Relaxed structures: Pbam Bi2Al4O9(001) on I4mm Pb2ZrTiO6(110) [perovskite (100)]

1 cell of Bi2Al4O9(001) on 2 of Pb2ZrTiO6(110), with [100] along [1-10]; the film is strained by +4.4% and +2.3% in the plane and −1.4% along its normal. The learned potential PET-MAD placed the film on the substrate, for up to three pairs of terminations. DFT then relaxed up to 6 Å on each side of the interface, with the rest of the substrate held and the rest of the film rigid, and the same atoms of each slab alone.

The strained slab of Pbam Bi2Al4O9(001) alone (32 Al, 16 Bi and 72 O atoms), relaxed in r2SCAN+rVV10:
120
Lattice="5.5953 5.7694 0 -5.9489 5.7694 0 0 0 35.84" pbc="T T F"
Bi 0.74 5.953 6.797
O 3.793 6.061 6.767
O -0.927 7.147 6.768
Bi -0.911 10.202 6.798
O -0.257 4.641 7.968
O -5.227 5.472 7.969
O 1.868 7.334 8.145
O -2.258 9.032 8.145
Al 3.583 6.839 8.308
Al -1.71 7.333 8.308
O -1.213 2.257 9.384
O -2.873 6.497 9.384
Al -0.307 3.832 9.509
Al -4.419 5.544 9.509
O 3.698 5.545 9.554
O -0.413 7.257 9.554
Al 3.037 3.905 9.69
Al 1.207 7.968 9.69
O 1.353 3.722 10.083
O 1.336 9.657 10.081
O 0.51 0.59 10.768
O -1.154 4.827 10.767
Al -1.607 6.715 10.864
Al 4.204 6.755 10.863
O 2.213 7.191 10.93
O -2.103 8.692 10.929
Bi 1.381 1.885 12.271
O -1.032 2.18 12.259
Bi -2.418 3.916 12.272
O 3.83 5.555 12.295
O -2.79 6.321 12.261
O -0.419 7.127 12.295
Bi -0.775 9.583 12.35
Bi 1.363 5.838 12.355
O -1.045 4.817 13.7
O -5.429 6.255 13.703
Al -1.6 6.744 13.743
Al 4.179 6.744 13.743
O 2.244 7.234 13.708
O -2.144 8.671 13.703
O -1.139 2.262 15.086
Al 3.138 3.836 15.084
Al -0.382 3.885 15.085
O 1.379 3.858 15.081
O 3.885 5.462 15.087
Al -4.478 5.617 15.085
O -2.873 6.418 15.087
O -0.323 7.08 15.081
Al 1.288 7.875 15.086
O 1.204 9.631 15.085
Al -1.596 6.744 16.424
Al 4.179 6.745 16.429
O -1.042 4.818 16.471
O -5.428 6.25 16.47
O 2.242 7.234 16.464
O -2.143 8.673 16.465
Bi 1.402 1.832 17.884
O -1.05 2.165 17.887
Bi -2.368 3.901 17.884
O 3.807 5.557 17.885
Bi 1.354 5.896 17.885
O -2.765 6.335 17.881
O -0.433 7.153 17.885
Bi -0.826 9.59 17.884
O -1.045 4.817 19.298
O -5.429 6.255 19.301
Al -1.6 6.744 19.342
Al 4.179 6.744 19.342
O 2.244 7.234 19.306
O -2.144 8.671 19.302
O -1.139 2.262 20.685
Al 3.138 3.836 20.683
Al -0.382 3.885 20.683
O 1.379 3.858 20.68
O 3.885 5.462 20.686
Al -4.478 5.617 20.683
O -2.873 6.418 20.685
O -0.323 7.08 20.68
Al 1.288 7.875 20.684
O 1.204 9.631 20.684
Al -1.596 6.744 22.022
Al 4.179 6.745 22.028
O -1.042 4.818 22.07
O -5.428 6.25 22.069
O 2.242 7.234 22.063
O -2.143 8.673 22.064
Bi 1.402 1.832 23.483
O -1.05 2.165 23.485
Bi -2.368 3.901 23.482
O 3.807 5.557 23.483
Bi 1.354 5.896 23.484
O -2.765 6.335 23.48
O -0.433 7.153 23.484
Bi -0.826 9.59 23.482
O -1.022 4.835 24.858
O -5.439 6.226 24.854
Al 4.16 6.733 24.919
Al -1.587 6.765 24.92
O 2.231 7.158 24.984
O -2.077 8.675 24.97
O 1.41 4.008 25.948
O 1.061 9.581 25.991
O -0.941 2.232 26.187
Al -0.3 3.891 26.183
Al -4.476 5.533 26.185
O -2.845 6.248 26.189
Al 3.118 3.868 26.322
Al 1.258 7.873 26.346
O 3.952 5.494 26.43
O -0.354 7.013 26.448
Al -0.997 1.022 27.524
Al -1.631 6.302 27.528
O -1.081 4.561 27.665
O -5.181 6.293 27.653
O 2.336 7.697 27.736
O -2.647 8.574 27.719
Bi -2.376 3.358 28.968
Bi -4.009 7.616 28.956
O -0.959 1.882 29.075
O -2.484 6.245 29.061

The interface (32 Al, 16 Bi, 132 O, 20 Pb, 10 Ti and 10 Zr atoms), relaxed in r2SCAN+rVV10:
220
Lattice="5.5953 5.7694 0 -5.9489 5.7694 0 0 0 56" pbc="T T F"
O 0.216 2.483 6.721
O -2.659 5.479 6.729
O 3.113 5.479 6.729
O 0.039 8.253 6.721
O -2.594 2.519 6.808
Zr -4.258 4.131 6.804
Zr 1.514 4.131 6.804
O 0.097 5.491 6.786
O -2.771 8.288 6.808
O -0.08 11.26 6.786
Ti -1.272 1.241 6.905
Ti -1.449 7.011 6.905
Pb -1.467 4.229 8.573
Pb -4.43 7.129 8.598
Pb 1.342 7.129 8.598
Pb -1.644 9.998 8.573
O -1.112 1.079 8.7
O -1.289 6.848 8.7
O 1.671 3.965 8.752
O 1.494 9.734 8.752
O -2.873 8.36 10.732
O 2.899 8.36 10.732
O 0.354 2.541 10.77
Ti 1.515 4.126 10.773
O -2.693 5.32 10.766
O 3.079 5.32 10.766
O -5.551 5.396 10.756
O 0.221 5.396 10.756
Zr -1.466 7.015 10.781
Zr 4.306 7.015 10.781
O 0.177 8.31 10.77
Ti 1.338 9.896 10.773
O -4.056 3.934 12.697
O 1.716 3.933 12.697
O -1.081 1.049 12.815
Pb -1.526 4.279 12.756
O -1.258 6.818 12.815
Pb -4.501 7.164 12.756
Pb 1.271 7.164 12.756
Pb -1.703 10.049 12.756
Ti -1.277 1.239 14.765
O 0.276 2.449 14.765
O -2.594 2.515 14.765
Zr -4.265 4.136 14.765
Zr 1.508 4.136 14.765
O -2.616 5.418 14.765
O 3.156 5.418 14.765
O -5.667 5.496 14.765
O 0.105 5.496 14.765
Ti -1.454 7.008 14.765
O 0.1 8.218 14.765
O -2.77 8.285 14.765
O -1.081 1.049 16.716
O -1.258 6.818 16.716
O -4.056 3.934 16.834
O 1.716 3.933 16.834
Pb -1.526 4.279 16.775
Pb -4.501 7.164 16.775
Pb 1.271 7.164 16.775
Pb -1.703 10.049 16.775
Zr -1.29 1.251 18.784
O 0.358 2.534 18.784
O -2.692 2.611 18.784
Ti -4.252 4.124 18.784
Ti 1.52 4.124 18.784
O -2.698 5.334 18.784
O 3.074 5.334 18.784
O -5.568 5.4 18.784
O 0.204 5.4 18.784
Zr -1.467 7.021 18.784
O 0.182 8.303 18.784
O -2.869 8.38 18.784
O 1.679 3.939 20.727
Pb -4.417 7.237 20.74
O 1.529 9.698 20.744
Pb -1.52 4.319 20.789
O -1.263 6.726 20.828
Pb 1.341 7.249 20.75
Pb -1.691 10.086 20.792
O 4.494 6.797 20.864
O -2.847 8.232 22.591
O 0.02 8.285 22.7
Ti -1.202 1.287 22.812
O 0.216 2.495 22.807
Zr 1.511 4.151 22.828
O -2.607 5.346 22.79
O 3.197 5.359 22.774
Ti -1.406 7.102 22.78
O 2.925 8.197 22.787
Zr 1.327 9.907 22.863
O -0.094 11.278 22.943
O 0.039 5.478 22.965
Pb 4.235 4.488 24.724
Pb -1.406 4.702 24.713
O -1.637 6.928 24.678
Pb -4.027 7.235 24.696
O 1.951 3.811 24.786
O 4.188 6.811 24.813
Pb 1.833 7.191 24.784
O 1.614 9.589 24.894
O -4.978 6.29 26.896
O 2.335 7.907 26.967
Bi -0.62 1.966 27.103
Bi 0.808 9.453 27.121
O 1.248 2.671 28.238
O 0.165 7.479 28.23
O -3.344 4.791 28.263
O 3.902 6.299 28.267
Al -4.037 6.652 28.43
Al 1.965 6.92 28.447
O -2.627 7.054 29.547
Al 0.911 3.815 29.572
O 1.647 5.483 29.552
Al -0.972 7.815 29.564
O -0.847 3.877 29.702
Al -2.583 3.959 29.681
Al 4.732 5.539 29.686
O -1.087 9.573 29.705
O -5.185 6.287 29.785
O 2.301 8.081 29.793
O 1.6 2.909 30.988
Al 1.893 6.727 31.038
Al -3.852 6.756 31.029
O -0.046 7.158 30.986
O -3.25 4.866 31.074
O 3.802 6.187 31.072
Bi -0.89 1.804 32.441
Bi 0.988 9.689 32.443
Bi 2.868 3.802 32.464
O 1.513 5.543 32.459
Bi -0.901 5.872 32.467
O -5.028 6.336 32.481
O -2.682 7.174 32.455
O 2.278 7.915 32.485
O 1.532 2.898 33.883
O -3.32 4.829 33.888
O 3.845 6.256 33.883
Al -3.869 6.748 33.923
Al 1.903 6.741 33.923
O -0.04 7.237 33.88
Al 0.865 3.83 35.264
Al -2.65 3.893 35.266
O -0.892 3.863 35.265
O 1.616 5.459 35.267
Al 4.8 5.619 35.264
O -5.141 6.415 35.267
O -2.591 7.065 35.266
Al -0.992 7.871 35.265
O 2.199 8.028 35.261
O -1.073 9.63 35.261
O -3.32 4.827 36.644
O 3.847 6.257 36.645
Al -3.868 6.749 36.609
Al 1.903 6.745 36.604
O 1.527 2.9 36.65
O -0.039 7.24 36.651
Bi -0.871 1.833 38.063
Bi 2.851 3.822 38.064
O 1.53 5.564 38.061
Bi -0.915 5.887 38.064
O -5.044 6.34 38.065
O -2.69 7.151 38.067
O 2.276 7.92 38.066
Bi 0.965 9.668 38.065
O 1.532 2.898 39.481
O -3.32 4.829 39.486
O 3.845 6.256 39.482
Al -3.869 6.748 39.522
Al 1.903 6.741 39.522
O -0.04 7.237 39.478
Al 0.865 3.83 40.863
Al -2.65 3.893 40.864
O -0.892 3.863 40.864
O 1.616 5.459 40.865
Al 4.8 5.619 40.863
O -5.141 6.415 40.866
O -2.591 7.065 40.865
Al -0.992 7.871 40.863
O 2.199 8.028 40.86
O -1.073 9.63 40.86
O 1.527 2.9 42.249
O -3.32 4.827 42.243
O 3.847 6.257 42.244
Al -3.868 6.749 42.208
Al 1.903 6.745 42.202
O -0.039 7.24 42.25
Bi -0.871 1.833 43.662
Bi 2.851 3.822 43.663
O 1.53 5.564 43.66
Bi -0.915 5.887 43.662
O -5.044 6.34 43.663
O -2.69 7.151 43.665
O 2.276 7.92 43.664
Bi 0.965 9.668 43.664
O 1.503 2.888 45.034
O -0.023 7.26 45.038
Al -3.88 6.729 45.099
Al 1.923 6.755 45.1
O -3.396 4.814 45.164
O 3.848 6.323 45.15
O -0.924 9.666 46.129
O -0.938 3.719 46.171
Al 0.78 3.829 46.365
O 1.446 5.481 46.369
O -2.627 7.262 46.367
Al -0.988 7.953 46.363
Al -2.651 3.863 46.526
Al 4.832 5.599 46.502
O -5.112 6.483 46.61
O 2.134 7.995 46.628
Al 1.462 6.697 47.708
Al -3.835 7.169 47.704
O 1.562 3.148 47.833
O -0.294 7.193 47.845
O -2.86 4.935 47.916
O 3.764 5.75 47.899
Bi 2.849 4.36 49.136
Bi -1.458 5.862 49.148
O 1.431 5.842 49.241
O -2.977 7.233 49.255
